Relaxed point defects in MnCrCoSi (F-43m)

Each is one defect in a periodic cell, named by the atoms that it adds and removes. Nearby atoms may have rearranged, and its site needn't be the most stable one. Unless it was free, the lattice is the bulk crystal's, which may come from another functional.

One Co vacancy (Co15Cr16Mn16Si16, net moment 29 μB), relaxed in r2SCAN:
63
Lattice="-5.6332 5.6332 -5.6332 5.6332 5.6332 -5.6332 5.6332 -5.6332 -5.6332" pbc="T T T"
Cr 4.236 4.236 -15.483
Si 7.043 1.42 -12.677
Si 4.223 4.223 -12.687
Cr 7.03 4.217 -12.663
Si 1.42 7.043 -12.677
Cr 4.217 7.03 -12.663
Mn 2.817 2.817 -11.295
Mn 0.025 0.025 -11.242
Co 2.809 0.019 -11.248
Co 0.019 2.809 -11.248
Co 5.615 2.824 -11.248
Co 2.824 5.615 -11.248
Mn 5.609 5.609 -11.242
Si 4.221 1.412 -9.854
Cr 7.05 1.397 -9.869
Si 9.846 1.41 -9.856
Si 1.412 4.221 -9.854
Cr 1.397 7.05 -9.869
Si 1.41 9.846 -9.856
Si 7.043 -1.41 -9.846
Si -1.41 7.043 -9.846
Cr 1.538 1.538 -9.729
Cr 4.095 4.095 -9.729
Co 0.019 0.019 -8.458
Co 5.615 5.615 -8.458
Mn 2.817 -0.028 -8.45
Co 5.615 0.019 -8.442
Mn 8.45 0 -8.45
Mn -0.028 2.817 -8.45
Mn 5.662 2.817 -8.45
Co 0.019 5.615 -8.442
Mn 2.817 5.662 -8.45
Mn 0 8.45 -8.45
Cr 4.095 1.538 -7.171
Cr 1.538 4.095 -7.171
Cr 4.236 -4.217 -7.03
Si 4.223 -1.42 -7.043
Cr 7.03 -1.397 -7.05
Si 1.412 1.412 -7.046
Cr -4.217 4.236 -7.03
Si -1.42 4.223 -7.043
Si 4.221 4.221 -7.046
Cr -1.397 7.03 -7.05
Co 2.824 0.019 -5.652
Mn 5.609 0.025 -5.658
Co 0.019 2.824 -5.652
Co 5.615 2.809 -5.652
Mn 0.025 5.609 -5.658
Co 2.809 5.615 -5.652
Mn 2.817 -2.817 -5.633
Mn -2.817 2.817 -5.633
Mn 2.817 2.817 -5.605
Si 1.42 -1.41 -4.223
Cr 4.217 -1.397 -4.236
Si -1.41 1.42 -4.223
Cr 1.397 1.397 -4.217
Cr -1.397 4.217 -4.236
Co 2.817 -2.817 -2.817
Mn 2.817 0 -2.817
Co -2.817 2.817 -2.817
Mn 0 2.817 -2.817
Co 2.817 2.817 -2.817
Si 1.41 1.41 -1.42
